Relaxed point defects in CsAuSiS3 (C2/m)

Each is one defect in a periodic cell, named by the atoms that it adds and removes. Nearby atoms may have rearranged, and its site needn't be the most stable one. Unless it was free, the lattice is the bulk crystal's, which may come from another functional.

Au in place of one Cs atom (Au9Cs7S24Si8, charge +2), loosely relaxed in r2SCAN+rVV10:
48
Lattice="3.1835 7.1801 -7.2695 3.1835 -7.1801 -7.2695 -9.6896 0 -7.254" pbc="T T T"
Au -2.251 0.005 -18.053
Si 0.492 -0.004 -17.51
S -0.776 1.661 -16.951
S -0.791 -1.658 -16.946
S 2.468 -0.005 -16.818
S -4.016 -3.445 -16.682
S -4.021 3.474 -16.672
Au -0.348 -1.554 -14.691
Au -0.35 1.562 -14.692
Au -6.557 -1.938 -14.388
Cs -2.905 -3.566 -12.923
Cs -2.921 3.532 -12.904
S 0.309 -1.804 -12.498
S 0.289 1.792 -12.489
S -6.009 -5.4 -12.266
Cs 3.426 0.002 -12.301
S -5.997 5.409 -12.273
S -5.962 -1.916 -12.171
S -2.736 -0.024 -12.213
S -5.988 1.924 -12.179
Si -0.612 -0.014 -11.837
Si -7.027 -3.585 -11.524
Si -7.035 3.604 -11.534
Si -2.802 -0.019 -10.042
Si 3.547 -3.558 -9.918
Si 3.544 3.571 -9.92
S -0.665 -0.016 -9.676
S 2.716 -5.456 -9.464
S 2.699 5.461 -9.463
S -3.694 -1.835 -9.428
S -3.692 1.796 -9.431
S 2.53 1.834 -9.362
S 2.532 -1.828 -9.348
Cs -6.775 0.004 -9.104
Cs -0.445 3.595 -8.965
Cs -0.423 -3.613 -8.924
Au 3.1 -5.615 -7.213
Au -3.159 -1.747 -7.195
Au -3.152 1.703 -7.199
Au 3.094 5.628 -7.215
Au 3.114 1.946 -7.145
Cs 0.418 -0.002 -5.495
S -5.612 -0.01 -5.077
S -2.627 1.823 -4.953
S -2.633 -1.845 -4.95
S 0.605 -3.612 -4.827
S 0.595 3.629 -4.827
Si -3.501 -0.008 -4.474

Au in place of one Cs atom (Au9Cs7S24Si8, charge +1, atomic moments summing to 0.8 μB), loosely relaxed in r2SCAN+rVV10:
48
Lattice="3.1835 7.1801 -7.2695 3.1835 -7.1801 -7.2695 -9.6896 0 -7.254" pbc="T T T"
Au -2.274 0.004 -17.995
Si 0.448 -0.003 -17.473
S -0.715 -1.701 -16.881
S -0.695 1.706 -16.883
S 2.474 -0.006 -16.838
S -4.022 -3.488 -16.71
S -4.026 3.511 -16.702
Au -0.22 -1.616 -14.634
Au -0.216 1.62 -14.633
Cs -2.932 -3.54 -12.911
Cs -2.941 3.514 -12.906
S 0.345 -1.798 -12.411
S 0.335 1.79 -12.404
S -6.007 -5.345 -12.259
Cs 3.489 -0.001 -12.295
S -6.003 5.348 -12.268
S -6.01 -1.833 -12.181
S -2.705 -0.017 -12.212
S -6.024 1.836 -12.186
Si -0.586 -0.009 -11.789
Si -7.016 -3.558 -11.566
Si -7.02 3.566 -11.574
Si -2.822 -0.015 -10.045
Si 3.545 3.592 -9.951
Si 3.548 -3.584 -9.948
S -0.697 -0.01 -9.624
S 2.703 -5.466 -9.474
S -3.726 -1.83 -9.459
S -3.722 1.8 -9.456
S 2.69 5.468 -9.478
S 2.533 -1.849 -9.374
S 2.533 1.85 -9.383
Cs -6.79 0.004 -9.053
Cs -0.447 -3.623 -8.993
Cs -0.462 3.611 -9.034
Au 3.115 -5.532 -7.219
Au 3.118 -1.928 -7.155
Au -3.19 -1.753 -7.225
Au -3.183 1.725 -7.223
Au 3.109 1.929 -7.162
Au 3.108 5.535 -7.224
Cs 0.387 -0.003 -5.477
S -5.657 -0.009 -5.06
S -2.664 -1.834 -4.983
S -2.664 1.822 -4.979
S 0.6 -3.608 -4.854
S 0.593 3.612 -4.852
Si -3.551 -0.006 -4.479

One Au vacancy (Au15Cs16S48Si16, charge -1), relaxed in r2SCAN+rVV10:
95
Lattice="0 -14.3601 0 -12.8732 -7.1801 0.0155 6.3671 0 -14.539" pbc="T T T"
Au -0.043 -16.108 -14.527
Au -6.503 -12.545 -14.522
Cs 3.622 -14.298 -12.892
Cs -3.027 -17.968 -12.789
Cs -2.915 -10.788 -12.748
Cs 3.52 -7.188 -12.729
S -6.072 -19.759 -12.475
S 0.451 -16.165 -12.282
S -6.076 -16.148 -12.268
S -6.035 -12.614 -12.27
S 0.422 -12.556 -12.289
S 3.792 -10.769 -12.25
S -6.001 -9.011 -12.286
S 0.412 -8.994 -12.285
S 0.413 -5.377 -12.287
S -2.598 -14.376 -12.234
S -2.613 -7.181 -12.231
S 3.825 -3.592 -12.236
Si -6.919 -18.046 -11.809
Si -0.486 -14.366 -11.734
Si -6.939 -10.799 -11.72
Si -0.504 -7.185 -11.734
Si -2.809 -14.367 -10.07
Si 3.63 -10.767 -10.098
Si -2.818 -7.175 -10.066
Si 3.618 -3.589 -10.071
S -7.15 -17.964 -9.597
S -0.7 -14.36 -9.569
S -7.146 -10.787 -9.555
S -0.706 -7.184 -9.57
S -3.723 -16.173 -9.506
S -3.741 -12.563 -9.523
S 2.698 -12.571 -9.519
S -3.737 -8.984 -9.514
S 2.693 -8.963 -9.523
S -3.728 -5.367 -9.51
S 2.701 -5.397 -9.517
S 2.71 -1.778 -9.523
Cs -6.857 -7.125 -9.242
Cs -6.856 -14.374 -9.095
Cs -0.391 -3.595 -9.08
Cs -0.383 -10.783 -9.02
Au -9.688 -19.691 -7.253
Au -3.237 -16.098 -7.257
Au -3.272 -12.629 -7.269
Au -9.686 -12.51 -7.252
Au 3.177 -9.023 -7.272
Au -3.263 -8.914 -7.263
Au -3.24 -5.451 -7.26
Au 3.178 -1.844 -7.271
Cs -6.121 -17.959 -5.504
Cs -6.115 -10.766 -5.445
Cs 0.351 -7.187 -5.43
Cs 0.352 -14.301 -5.284
S -9.202 -19.753 -5.002
S -2.767 -16.166 -5.004
S -9.203 -16.146 -5.006
S -5.801 -14.366 -4.955
S -9.204 -12.58 -5.003
S -2.782 -12.55 -5.019
S -9.219 -8.959 -5.003
S -2.779 -8.993 -5.013
S -5.806 -7.18 -4.954
S -2.768 -5.384 -5.006
S 0.64 -3.608 -4.968
S 0.643 -10.785 -4.928
Si -3.69 -14.357 -4.459
Si -10.124 -10.771 -4.452
Si -3.697 -7.188 -4.453
Si -10.138 -17.95 -4.427
Si -6.002 -14.366 -2.791
Si -6.02 -7.185 -2.79
Si 0.433 -3.619 -2.803
Si 0.412 -10.865 -2.715
S -10.299 -17.949 -2.274
S -3.893 -14.361 -2.294
S -10.331 -10.773 -2.287
S -0.433 -8.968 -2.26
S -3.908 -7.195 -2.289
S -6.914 -16.174 -2.233
S -6.923 -12.558 -2.243
S -6.953 -8.983 -2.235
S -6.933 -5.374 -2.241
S -0.469 -5.433 -2.249
S -0.506 -1.83 -2.241
S -0.432 -12.577 -2.043
Cs -10.026 -14.374 -1.794
Cs -3.59 -3.617 -1.778
Cs -3.481 -10.795 -1.735
Cs -10.131 -7.125 -1.635
Au -6.431 -12.622 0.003
Au -0.002 -8.967 -0.002
Au -6.45 -8.927 0.008
Au -6.448 -5.437 0.007
Au -0.002 -1.952 -0.002
